Relaxed structures: I41/amd Sn(101) on P-3m1 HfTe2(0001)

4 cells of Sn(101) on 6 of HfTe2(0001), with [10-1] along [1-100]; the film is strained by +3.3% and +1.9% in the plane and −2.2% along its normal. The learned potential PET-MAD placed the film on the substrate, for up to three pairs of terminations. DFT then relaxed up to 6 Å on each side of the interface, with the rest of the substrate held and the rest of the film rigid, and the same atoms of each slab alone.

The interface (Hf12Sn40Te24), relaxed in r2SCAN+rVV10:
76
Lattice="0 6.8659 0 -11.8922 0 0 0 0 38.4" pbc="T T F"
Te -9.913 1.141 6.962
Te -5.949 1.141 6.962
Te -1.985 1.141 6.962
Te -7.931 4.574 6.962
Te -3.967 4.574 6.962
Te -0.003 4.574 6.962
Hf -9.914 3.424 8.716
Hf -5.95 3.424 8.716
Hf -1.986 3.424 8.716
Hf -7.932 6.857 8.716
Hf -3.968 6.857 8.716
Hf -0.004 6.857 8.716
Te -7.932 2.288 10.464
Te -3.968 2.288 10.464
Te -0.004 2.288 10.464
Te -9.914 5.721 10.464
Te -5.95 5.721 10.464
Te -1.986 5.721 10.464
Te -9.928 1.179 13.729
Te -5.947 1.164 13.723
Te -1.978 1.185 13.735
Te -7.938 4.599 13.723
Te -3.956 4.61 13.727
Te -0.01 4.619 13.737
Hf -7.947 0.022 15.443
Hf -5.94 3.453 15.439
Hf -3.952 0.031 15.461
Hf -0.008 0.034 15.479
Hf -9.929 3.465 15.466
Hf -1.98 3.467 15.476
Te -7.931 2.306 17.196
Te -3.975 2.31 17.218
Te 0.001 2.314 17.244
Te -9.906 5.744 17.225
Te -5.952 5.739 17.191
Te -1.994 5.747 17.242
Sn -8.538 1.742 20.402
Sn -2.622 1.729 20.425
Sn -11.52 5.157 20.433
Sn -5.593 5.176 20.397
Sn -11.524 1.263 20.675
Sn -5.581 1.272 20.741
Sn -8.554 4.705 20.729
Sn -2.611 4.699 20.684
Sn -11.53 3.304 23
Sn -5.583 3.333 23.043
Sn -2.609 6.745 23.008
Sn -8.558 6.763 23.036
Sn -8.559 2.993 23.398
Sn -2.608 2.972 23.39
Sn -11.53 6.398 23.388
Sn -5.582 6.428 23.401
Sn -11.528 1.675 25.673
Sn -5.582 1.675 25.673
Sn -8.555 5.108 25.673
Sn -2.609 5.108 25.673
Sn -8.557 1.259 26.325
Sn -2.611 1.259 26.325
Sn -11.53 4.692 26.325
Sn -5.585 4.692 26.325
Sn -11.521 0.057 28.484
Sn -5.575 0.057 28.484
Sn -8.548 3.49 28.484
Sn -2.602 3.49 28.484
Sn -11.527 3.112 29.023
Sn -5.581 3.112 29.023
Sn -8.554 6.545 29.023
Sn -2.608 6.545 29.023
Sn -8.561 1.932 31.129
Sn -2.615 1.932 31.129
Sn -11.535 5.365 31.129
Sn -5.588 5.365 31.129
Sn -11.538 1.426 31.557
Sn -5.592 1.426 31.557
Sn -8.565 4.859 31.557
Sn -2.619 4.859 31.557

The strained slab of I41/amd Sn(101) alone (Sn40), relaxed in r2SCAN+rVV10:
40
Lattice="0 6.8659 0 -11.8922 0 0 0 0 25.6" pbc="T T F"
Sn -8.553 1.797 7.224
Sn -2.607 1.798 7.224
Sn -11.526 5.231 7.224
Sn -5.58 5.231 7.223
Sn -11.526 1.325 7.472
Sn -5.58 1.325 7.472
Sn -8.552 4.757 7.471
Sn -2.606 4.758 7.471
Sn -11.527 3.401 9.766
Sn -5.581 3.401 9.765
Sn -8.554 6.833 9.765
Sn -2.608 6.833 9.765
Sn -8.554 3.057 10.162
Sn -2.608 3.057 10.162
Sn -11.527 6.49 10.162
Sn -5.581 6.49 10.162
Sn -11.53 1.784 12.448
Sn -5.584 1.784 12.448
Sn -8.557 5.217 12.448
Sn -2.611 5.217 12.448
Sn -8.559 1.369 13.1
Sn -2.613 1.369 13.1
Sn -11.532 4.801 13.1
Sn -5.586 4.801 13.1
Sn -11.523 0.166 15.259
Sn -5.577 0.166 15.259
Sn -8.55 3.599 15.259
Sn -2.603 3.599 15.259
Sn -11.528 3.221 15.798
Sn -5.582 3.221 15.798
Sn -8.556 6.654 15.798
Sn -2.609 6.654 15.798
Sn -8.563 2.041 17.904
Sn -2.617 2.041 17.904
Sn -11.536 5.474 17.904
Sn -5.59 5.474 17.904
Sn -11.54 1.535 18.332
Sn -5.593 1.535 18.332
Sn -8.566 4.968 18.332
Sn -2.62 4.968 18.332
